Relaxed point defects in In2SbP (I-42d)

Each is one defect in a periodic cell, named by the atoms that it adds and removes. Nearby atoms may have rearranged, and its site needn't be the most stable one. Unless it was free, the lattice is the bulk crystal's, which may come from another functional.

Ca in place of one In atom (CaIn23P12Sb12, charge -1), relaxed in r2SCAN:
48
Lattice="3.1173 -9.3519 -6.1905 3.1173 9.3519 -6.1905 9.3519 -3.1173 6.1905" pbc="T T T"
Sb 6.212 -3.056 -9.359
Sb 6.215 3.097 -9.294
P 9.468 -0.196 -9.086
In 4.659 -4.799 -7.821
In 7.787 -1.44 -7.666
In 4.667 1.365 -7.732
P 6.345 -6.043 -6.403
P 6.226 -0.009 -6.19
P 6.202 6.25 -6.199
Sb 9.401 -3.14 -6.128
Sb 15.559 -3.078 -6.139
P 12.539 -0.008 -6.127
In 7.581 -4.653 -4.654
In 13.771 -4.648 -4.713
In 7.627 1.562 -4.701
In 4.859 4.685 -4.663
Ca 5.226 -7.777 -4.625
In 4.85 -1.535 -4.638
In 11.146 -1.543 -4.615
P 6.282 3.135 -3.177
Sb 9.309 -6.261 -3.084
P 6.198 -3.116 -3.104
P 12.458 -3.132 -3.08
Sb 3.083 0.008 -3.073
Sb 9.331 -0.009 -3.094
P 12.444 3.124 -3.095
In 4.596 -4.468 -1.572
In 10.879 -4.47 -1.551
In 4.707 1.838 -1.636
In 10.895 1.761 -1.552
In 7.788 4.476 -1.566
In 10.92 -10.722 -1.538
In 7.854 -8.091 -1.486
In 7.738 -1.76 -1.538
In 1.465 -1.732 -1.502
Sb 6.251 -6.232 -0.071
Sb 12.445 -6.223 0.004
P 9.322 -3.112 -0.011
Sb 6.156 0.009 -0.008
Sb 12.434 -0.013 0.011
P 9.313 3.093 -0.019
In 7.99 -4.701 1.524
In 7.949 1.55 1.529
In 10.727 -7.783 1.622
In 4.457 -1.623 1.593
In 10.665 -1.559 1.565
Sb 6.269 -3.14 3.083
P 9.314 0.018 3.083

Ca in place of one In atom (CaIn23P12Sb12, charge +1), loosely relaxed in r2SCAN:
48
Lattice="3.1173 -9.3519 -6.1905 3.1173 9.3519 -6.1905 9.3519 -3.1173 6.1905" pbc="T T T"
Sb 6.241 -3.02 -9.347
P 8.92 0.369 -9.05
In 4.724 -4.79 -7.81
In 4.859 1.32 -7.828
In 7.705 -1.342 -7.607
P 6.312 -6.038 -6.314
Sb 3.21 3.091 -6.285
Sb 3.15 -3.089 -6.153
Sb 9.384 -3.064 -6.154
P 12.425 -0.005 -6.185
Sb 15.435 -3.1 -6.072
P 6.136 -0.051 -6.056
Sb 9.38 3.195 -6.036
Ca 5.847 -8.627 -5.67
In 7.576 -4.604 -4.651
In 7.604 1.52 -4.658
In 4.853 4.727 -4.701
In 13.687 -4.702 -4.632
In 11.115 -1.544 -4.559
In 4.799 -1.53 -4.456
Sb 3.871 -7.031 -3.322
P 6.338 3.22 -3.221
Sb 9.287 -6.203 -3.059
P 12.392 3.112 -3.062
P 6.17 -3.167 -3.045
P 12.453 -3.12 -3.032
Sb 9.29 -0.032 -3.039
Sb 3.047 0.084 -2.949
Sb 9.381 6.313 -2.934
In 4.658 -4.759 -1.674
In 4.742 2.058 -1.695
In 11.009 -10.595 -1.501
In 7.685 -7.91 -1.471
In 10.858 -4.438 -1.505
In 7.694 -1.796 -1.502
In 1.376 -1.748 -1.49
In 10.852 1.714 -1.499
In 7.771 4.482 -1.5
P 3.092 -3.207 -0.169
P 9.33 -3.057 0.047
Sb 6.116 0.1 -0.028
P 9.278 3.067 0.015
In 10.446 -7.544 1.32
In 4.596 -1.832 1.408
In 10.75 -1.494 1.535
In 7.994 -4.563 1.623
In 7.911 1.571 1.597
P 9.375 0.071 3.071

Ca in place of one In atom (CaIn23P12Sb12, charge +3), loosely relaxed in r2SCAN:
48
Lattice="3.1173 -9.3519 -6.1905 3.1173 9.3519 -6.1905 9.3519 -3.1173 6.1905" pbc="T T T"
Sb 6.187 -3.061 -9.316
P 9.076 0.035 -9.14
In 4.913 1.176 -7.973
In 4.718 -4.858 -7.79
In 7.728 -1.5 -7.566
Sb 3.333 3.068 -6.389
P 6.196 -6.191 -6.219
Sb 3.136 -3.112 -6.175
P 12.325 0.059 -6.175
Sb 9.349 -3.187 -6.094
P 6.177 -0.073 -6.119
Sb 9.242 3.162 -6.126
Sb 15.375 -2.954 -5.921
In 4.812 4.754 -4.688
In 7.504 -4.71 -4.622
In 13.627 -4.737 -4.581
In 11.05 -1.558 -4.583
In 7.509 1.511 -4.632
In 4.762 -1.505 -4.529
Sb 4.035 -7.624 -3.7
P 6.323 3.264 -3.218
Sb 9.29 -6.21 -3.062
P 6.193 -3.079 -3.1
P 12.373 -3.135 -3.062
Sb 9.29 0.023 -3.076
Sb 3.07 0.165 -3.043
P 12.329 3.184 -3.029
Sb 9.441 6.274 -2.831
In 7.645 -7.898 -1.563
In 1.42 -1.661 -1.602
In 4.772 2.119 -1.641
In 10.974 -10.468 -1.465
In 10.834 -4.453 -1.493
In 7.746 -1.723 -1.519
In 10.885 1.679 -1.481
In 7.779 4.448 -1.469
In 4.854 -4.094 -1.244
P 9.31 -3.055 0.023
Sb 6.16 0.083 0.014
P 9.319 3.049 0.004
P 3.041 -2.879 0.084
Ca 2.92 0.428 0.255
In 10.368 -7.44 1.294
In 10.758 -1.459 1.439
In 7.916 -4.545 1.558
In 7.94 1.588 1.6
In 4.613 -1.592 1.808
P 9.39 0.057 3.046

Ca in place of one In atom (CaIn23P12Sb12, atomic moments summing to 0.5 μB), loosely relaxed in r2SCAN:
48
Lattice="3.1173 -9.3519 -6.1905 3.1173 9.3519 -6.1905 9.3519 -3.1173 6.1905" pbc="T T T"
Ca 6.675 0.271 -9.479
Sb 6.212 -3.157 -9.108
In 4.591 1.741 -7.657
In 4.726 -5.198 -7.445
In 7.95 -1.58 -7.403
P 6.246 0.093 -6.282
Sb 3.2 -3.17 -6.147
Sb 9.458 -3.331 -5.953
P 6.33 -6.729 -5.757
In 13.859 -4.722 -4.827
In 4.956 -1.522 -4.676
In 11.234 -1.526 -4.654
In 7.601 1.609 -4.679
In 4.908 4.803 -4.565
In 7.561 -4.869 -4.48
P 6.25 -8.539 -4.003
Sb 3.047 -6.084 -3.286
Sb 9.396 0.005 -3.181
P 6.273 -3.113 -3.111
P 12.685 -3.036 -3.12
Sb 3.197 -0.007 -3.079
P 6.22 3.127 -3.095
Sb 9.517 -6.205 -2.988
In 7.633 -7.971 -1.81
In 10.804 -10.739 -1.613
In 4.547 -4.387 -1.629
In 11.162 -4.428 -1.567
In 7.956 -1.844 -1.632
In 1.467 -1.735 -1.624
In 10.895 1.793 -1.61
In 7.815 4.487 -1.612
In 4.782 1.719 -1.45
P 9.227 -9.302 -0.168
Sb 6.158 -6.183 -0.139
Sb 6.468 -0.061 -0.081
P 9.482 -3.157 -0.038
P 3.04 -3.032 -0.045
P 9.328 3.085 -0.047
Sb 12.371 0.165 0.151
In 4.382 -1.292 1.326
In 7.891 -4.591 1.419
In 10.521 -7.71 1.465
In 10.72 -1.606 1.608
In 8.057 1.547 1.597
Sb 6.059 -2.998 2.945
P 9.218 -6.132 3.009
P 9.39 -0.05 3.155
Sb 9.376 -3.019 6.098

Ca in place of one In atom (CaIn23P12Sb12, charge +2, atomic moments summing to 0.5 μB), loosely relaxed in r2SCAN:
48
Lattice="3.1173 -9.3519 -6.1905 3.1173 9.3519 -6.1905 9.3519 -3.1173 6.1905" pbc="T T T"
Sb 6.203 -3.098 -9.355
P 9.471 -0.382 -8.968
In 4.478 -4.754 -7.882
In 4.673 1.355 -7.801
In 7.636 -1.464 -7.616
P 6.295 -5.864 -6.501
Sb 9.436 -3.125 -6.171
P 6.162 0.007 -6.153
P 6.229 6.18 -6.201
P 12.566 -0.014 -6.104
Sb 3.296 -9.201 -5.952
In 13.807 -4.581 -4.731
In 7.538 -4.533 -4.704
In 7.613 1.544 -4.691
In 4.866 4.647 -4.668
Ca 5.831 -7.772 -4.609
In 4.766 -1.517 -4.633
In 11.126 -1.517 -4.609
Sb 3.218 -6.416 -3.242
P 6.29 3.125 -3.159
Sb 9.229 -6.247 -3.128
P 6.141 -3.087 -3.114
P 12.43 -3.146 -3.094
Sb 3.017 0.048 -3.056
Sb 9.307 -0.004 -3.067
P 12.483 3.112 -3.043
In 4.625 1.904 -1.677
In 4.61 -4.551 -1.628
In 10.784 -4.431 -1.586
In 7.812 4.455 -1.585
In 10.983 -10.75 -1.458
In 7.835 -8.124 -1.458
In 1.502 -1.737 -1.451
In 7.66 -1.732 -1.543
In 10.888 1.758 -1.546
Sb 6.253 -6.263 -0.043
Sb 12.365 -6.172 -0.014
P 9.256 -3.086 -0.027
Sb 12.46 -0.024 -0.021
Sb 6.062 0.055 0.002
P 9.345 3.12 0.014
In 8.032 -4.74 1.518
In 10.642 -1.551 1.508
In 7.905 1.574 1.507
In 10.772 -7.798 1.641
In 4.489 -1.714 1.604
P 9.253 -0.01 3.047
Sb 6.353 -3.165 3.145

Zn in place of one In atom (In23P12Sb12Zn, charge -1), relaxed in r2SCAN:
48
Lattice="3.1173 -9.3519 -6.1905 3.1173 9.3519 -6.1905 9.3519 -3.1173 6.1905" pbc="T T T"
Sb 6.216 -3.128 -9.264
In 7.809 -1.31 -7.788
In 4.716 1.395 -7.792
In 4.685 -4.924 -7.69
Sb 9.318 -3.111 -6.202
P 6.231 0.005 -6.212
Sb 3.128 3.116 -6.206
Sb 3.228 -9.252 -6.063
P 6.16 -6.328 -6.116
In 7.539 -4.709 -4.668
In 13.858 -4.645 -4.668
In 4.882 -1.553 -4.654
In 11.115 -1.564 -4.66
Zn 4.985 -7.792 -4.64
In 7.574 1.562 -4.647
In 4.875 4.691 -4.638
P 6.166 -9.27 -3.184
Sb 3.228 -6.326 -3.228
Sb 9.34 -6.229 -3.101
P 6.221 -3.126 -3.103
P 12.474 -3.112 -3.106
Sb 3.116 -0.009 -3.085
Sb 9.347 -0.003 -3.101
P 6.218 3.115 -3.089
In 7.759 -8.028 -1.58
In 4.614 -4.494 -1.593
In 10.915 -4.465 -1.559
In 10.951 -10.737 -1.498
In 7.778 -1.773 -1.549
In 1.509 -1.726 -1.494
In 4.641 1.787 -1.516
In 10.907 1.773 -1.549
In 7.782 4.477 -1.546
P 9.345 -9.347 -0.015
Sb 6.22 -6.229 -0.024
Sb 12.457 -6.238 0.002
P 3.113 -3.115 -0.006
P 9.351 -3.12 -0.004
Sb 6.234 0.005 0
P 9.355 3.13 -0.001
In 7.986 -4.682 1.542
In 10.722 -7.826 1.585
In 10.712 -1.561 1.551
In 4.438 -1.53 1.566
In 8.007 1.564 1.556
P 9.354 -6.227 3.101
Sb 6.237 -3.102 3.104
P 9.354 -0.007 3.102

Zn in place of one In atom (In23P12Sb12Zn, charge +1), loosely relaxed in r2SCAN:
48
Lattice="3.1173 -9.3519 -6.1905 3.1173 9.3519 -6.1905 9.3519 -3.1173 6.1905" pbc="T T T"
Sb 6.285 -0.021 -12.255
P 9.358 -0.121 -9.251
Sb 6.207 -3.25 -9.195
In 4.839 1.367 -7.955
In 7.81 -1.455 -7.709
In 4.573 -4.948 -7.582
P 6.271 0.039 -6.266
Sb 3.241 3.123 -6.343
P 6.227 6.194 -6.206
Sb 9.272 -3.247 -6.121
P 5.522 -6.192 -5.48
In 11.103 -1.597 -4.702
In 4.887 -1.469 -4.684
In 7.634 1.586 -4.716
Zn 5.038 -8.303 -4.61
In 13.842 -4.775 -4.623
In 4.877 4.649 -4.647
In 7.427 -4.711 -4.496
Sb 3.424 -6.136 -3.481
P 12.509 -3.107 -3.175
Sb 9.379 0.03 -3.158
P 6.229 -2.946 -3.062
Sb 3.021 0.01 -3.111
P 6.281 3.123 -3.123
Sb 9.39 6.169 -3.053
Sb 9.331 -6.209 -3.045
In 4.817 1.594 -1.72
In 7.789 -8.054 -1.569
In 4.712 -4.413 -1.61
In 10.877 -4.334 -1.598
In 10.939 1.771 -1.602
In 10.965 -10.768 -1.515
In 1.52 -1.78 -1.495
In 7.799 -1.627 -1.539
In 7.799 4.437 -1.496
Sb 6.269 -6.2 -0.07
P 9.363 -9.381 -0.033
Sb 12.421 -6.08 -0.049
P 9.328 -3.029 -0.016
P 9.376 3.055 -0.005
Sb 6.202 0.036 0.123
In 10.711 -7.746 1.446
In 8.033 -4.666 1.513
In 10.748 -1.478 1.466
In 4.479 -1.666 1.584
In 8.013 1.606 1.616
P 9.391 -6.23 3.058
P 9.361 -0.011 3.104

One interstitial H atom (HIn24P12Sb12, charge +1), loosely relaxed in r2SCAN:
49
Lattice="3.1173 -9.3519 -6.1905 3.1173 9.3519 -6.1905 9.3519 -3.1173 6.1905" pbc="T T T"
Sb 6.227 -3.103 -9.298
In 4.619 1.459 -7.853
In 7.866 -1.351 -7.84
In 4.72 -4.902 -7.749
P 6.391 0.228 -6.419
P 6.249 -6.242 -6.195
Sb 9.32 -3.099 -6.192
Sb 15.568 -3.106 -6.172
Sb 9.392 3.089 -6.152
P 6.237 6.23 -6.189
H 5.665 -0.765 -5.739
In 4.894 -7.797 -4.659
In 11.106 -1.548 -4.676
In 7.591 -4.695 -4.646
In 13.801 -4.671 -4.646
In 7.627 1.589 -4.567
In 4.882 4.688 -4.64
In 4.498 -1.928 -4.231
Sb 3.139 -6.183 -3.156
P 6.287 -9.333 -3.147
Sb 9.373 -6.219 -3.093
P 12.448 -3.102 -3.127
Sb 9.36 -0.023 -3.079
P 6.234 3.141 -3.088
Sb 9.354 6.234 -3.083
P 6.269 -3.202 -3.003
Sb 3.061 0.07 -3.007
In 10.924 -10.697 -1.562
In 7.812 -7.997 -1.56
In 10.89 -4.406 -1.563
In 4.675 -4.541 -1.465
In 1.517 -1.78 -1.498
In 7.787 -1.743 -1.506
In 4.737 1.787 -1.511
In 10.906 1.78 -1.549
In 7.784 4.489 -1.525
Sb 12.423 -6.258 -0.079
P 9.351 -9.364 -0.026
P 9.345 -3.116 0.011
Sb 6.256 0.015 0.031
Sb 12.464 0.018 0.002
P 9.348 3.125 -0.009
In 10.668 -7.791 1.519
In 4.491 -1.575 1.535
In 10.687 -1.544 1.524
In 8.009 -4.665 1.572
In 8.03 1.58 1.562
P 9.358 -6.236 3.094
P 9.371 0.008 3.095

One interstitial H atom (HIn24P12Sb12, charge -1), loosely relaxed in r2SCAN:
49
Lattice="3.1173 -9.3519 -6.1905 3.1173 9.3519 -6.1905 9.3519 -3.1173 6.1905" pbc="T T T"
Sb 6.233 -3.131 -9.32
P 9.331 -0.022 -9.292
Sb 6.205 3.127 -9.284
In 4.689 -4.89 -7.754
In 7.775 -1.385 -7.729
In 4.693 1.311 -7.716
P 6.237 -6.241 -6.193
Sb 3.138 -3.125 -6.21
Sb 9.366 -3.102 -6.165
P 6.243 -0.033 -6.159
P 12.433 -0.027 -6.213
Sb 9.289 3.08 -6.206
P 6.275 6.165 -6.159
Sb 3.121 2.981 -6.123
In 4.883 4.612 -4.653
In 4.877 -7.772 -4.625
In 7.588 -4.676 -4.648
In 13.796 -4.648 -4.639
In 4.835 -1.535 -4.595
In 11.071 -1.502 -4.568
In 7.61 1.492 -4.565
Sb 9.332 -6.254 -3.084
P 6.252 -3.106 -3.101
P 12.451 -3.11 -3.079
P 6.222 3.076 -3.066
Sb 9.358 6.186 -3.098
Sb 3.024 -0.143 -2.939
Sb 9.455 0.124 -2.937
In 10.88 -10.696 -1.572
In 4.686 -4.465 -1.573
In 7.825 -1.726 -1.576
In 4.638 1.716 -1.56
In 7.755 -8.014 -1.543
In 10.901 -4.476 -1.542
In 7.764 4.451 -1.531
In 1.323 -1.987 -1.325
In 11.188 1.981 -1.278
H 12.465 3.081 -0.299
Sb 12.43 -12.393 0.022
P 9.332 -3.13 -0.012
Sb 6.217 -0.022 0.01
P 9.3 3.14 0.043
In 10.7 -7.817 1.471
In 7.97 -4.715 1.476
In 10.705 -1.676 1.631
In 4.466 -1.595 1.566
In 7.984 1.541 1.553
P 9.357 -6.254 2.957
P 9.35 -0.017 3.087
